Relaxed surfaces of ZnIn2Te4 (I-4)

Miller indices refer to the conventional cell with roughly a = 6.2 Å, c = 12.5 Å. A slab's termination, or an adsorbate's site, needn't be the most stable one. Unless it was free, the lattice is the bulk crystal's, which may come from another functional.

A (001) slab (8 In, 16 Te and 4 Zn atoms), relaxed in r2SCAN+rVV10:
28
Lattice="8.7079 0 0 0 8.7079 0 0 0 26.6752" pbc="T T F"
In 6.531 6.531 6.576
Te 6.382 0.13 8.558
Te 6.68 4.224 8.558
Te 2.123 5.143 8.787
Te 2.231 7.919 8.787
In 4.534 4.478 10.28
Zn 8.598 4.508 10.306
Zn 4.464 8.554 10.306
In 8.527 8.584 10.28
Te 4.145 2.094 11.776
Te 0.208 2.26 11.776
Te 8.386 6.441 12.078
Te 4.676 6.621 12.078
In 6.531 2.177 13.338
In 2.177 6.531 13.338
Te 2.087 0.322 14.597
Te 2.267 4.032 14.597
Te 6.448 4.562 14.899
Te 6.614 8.499 14.899
Zn 0.154 0.11 16.369
In 4.23 0.18 16.395
In 0.124 4.174 16.395
Zn 4.2 4.244 16.369
Te 3.565 6.477 17.888
Te 0.789 6.585 17.888
Te 8.578 2.028 18.118
Te 4.484 2.326 18.118
In 2.177 2.177 20.099

A (001) slab with O added as an adsorbate (8 In, 1 O, 16 Te and 4 Zn atoms), relaxed in r2SCAN+rVV10 with the first 19 atoms held:
29
Lattice="8.7079 0 0 0 8.7079 0 0 0 26.6752" pbc="T T F"
In 6.531 6.531 5.326
Te 6.382 0.13 7.308
Te 6.68 4.224 7.308
Te 2.123 5.143 7.537
Te 2.231 7.919 7.537
In 4.534 4.478 9.03
In 8.527 8.584 9.03
Zn 8.598 4.508 9.056
Zn 4.464 8.554 9.056
Te 4.145 2.094 10.526
Te 0.208 2.26 10.526
Te 8.386 6.441 10.828
Te 4.676 6.621 10.828
In 6.531 2.177 12.088
In 2.177 6.531 12.088
Te 2.087 0.322 13.347
Te 2.267 4.032 13.347
Te 6.448 4.562 13.649
Te 6.614 8.499 13.649
Zn 0.085 0.179 15.097
In 4.236 0.196 15.141
In 0.128 4.23 15.128
Zn 4.216 4.429 15.098
O 4.096 6.308 15.624
Te 0.335 6.685 16.655
Te 4.529 2.453 16.828
Te 8.61 2.093 16.882
Te 3.07 6.942 17.186
In 2.317 1.098 18.242

A (001) slab with S added as an adsorbate (8 In, 1 S, 16 Te and 4 Zn atoms), relaxed in r2SCAN+rVV10 with the first 19 atoms held:
29
Lattice="8.7079 0 0 0 8.7079 0 0 0 26.6752" pbc="T T F"
In 6.531 6.531 5.326
Te 6.382 0.13 7.308
Te 6.68 4.224 7.308
Te 2.123 5.143 7.537
Te 2.231 7.919 7.537
In 4.534 4.478 9.03
In 8.527 8.584 9.03
Zn 8.598 4.508 9.056
Zn 4.464 8.554 9.056
Te 4.145 2.094 10.526
Te 0.208 2.26 10.526
Te 8.386 6.441 10.828
Te 4.676 6.621 10.828
In 6.531 2.177 12.088
In 2.177 6.531 12.088
Te 2.087 0.322 13.347
Te 2.267 4.032 13.347
Te 6.448 4.562 13.649
Te 6.614 8.499 13.649
In 0.111 4.237 15.137
Zn 4.206 4.238 15.143
In 4.193 8.627 15.147
Zn 0.172 8.695 15.095
Te 0.739 6.589 16.693
Te 8.574 1.992 16.822
Te 4.593 2.181 16.778
Te 3.517 6.38 16.818
In 2.22 2.836 18.051
S 2.304 4.626 19.435

A (001) slab with S added as an adsorbate (8 In, 1 S, 16 Te and 4 Zn atoms), relaxed in r2SCAN+rVV10 with the first 19 atoms held:
29
Lattice="8.7079 0 0 0 8.7079 0 0 0 26.6752" pbc="T T F"
In 6.531 6.531 5.326
Te 6.382 0.13 7.308
Te 6.68 4.224 7.308
Te 2.123 5.143 7.537
Te 2.231 7.919 7.537
In 4.534 4.478 9.03
In 8.527 8.584 9.03
Zn 8.598 4.508 9.056
Zn 4.464 8.554 9.056
Te 4.145 2.094 10.526
Te 0.208 2.26 10.526
Te 8.386 6.441 10.828
Te 4.676 6.621 10.828
In 6.531 2.177 12.088
In 2.177 6.531 12.088
Te 2.087 0.322 13.347
Te 2.267 4.032 13.347
Te 6.448 4.562 13.649
Te 6.614 8.499 13.649
Zn 0.074 0.148 15.111
In 4.289 0.238 15.141
In 0.062 4.097 15.141
Zn 4.292 4.179 15.115
Te 4.375 6.474 16.608
Te 8.692 6.578 16.604
Te 8.565 2.012 16.913
Te 4.485 2.323 16.918
S 6.533 6.579 17.742
In 2.167 2.153 18.896

A (001) slab (8 In, 16 Te and 4 Zn atoms), relaxed in r2SCAN+rVV10 with the first 19 atoms held:
28
Lattice="8.7079 0 0 0 8.7079 0 0 0 26.6752" pbc="T T F"
In 6.531 6.531 5.326
Te 6.382 0.13 7.308
Te 6.68 4.224 7.308
Te 2.123 5.143 7.537
Te 2.231 7.919 7.537
In 4.534 4.478 9.03
In 8.527 8.584 9.03
Zn 8.598 4.508 9.056
Zn 4.464 8.554 9.056
Te 4.145 2.094 10.526
Te 0.208 2.26 10.526
Te 8.386 6.441 10.828
Te 4.676 6.621 10.828
In 6.531 2.177 12.088
In 2.177 6.531 12.088
Te 2.087 0.322 13.347
Te 2.267 4.032 13.347
Te 6.448 4.562 13.649
Te 6.614 8.499 13.649
Zn 0.155 0.12 15.12
In 0.109 4.165 15.136
Zn 4.218 4.221 15.121
In 4.224 0.181 15.151
Te 3.565 6.467 16.638
Te 0.789 6.573 16.638
Te 8.623 2.034 16.884
Te 4.489 2.315 16.886
In 2.142 3.379 18.485
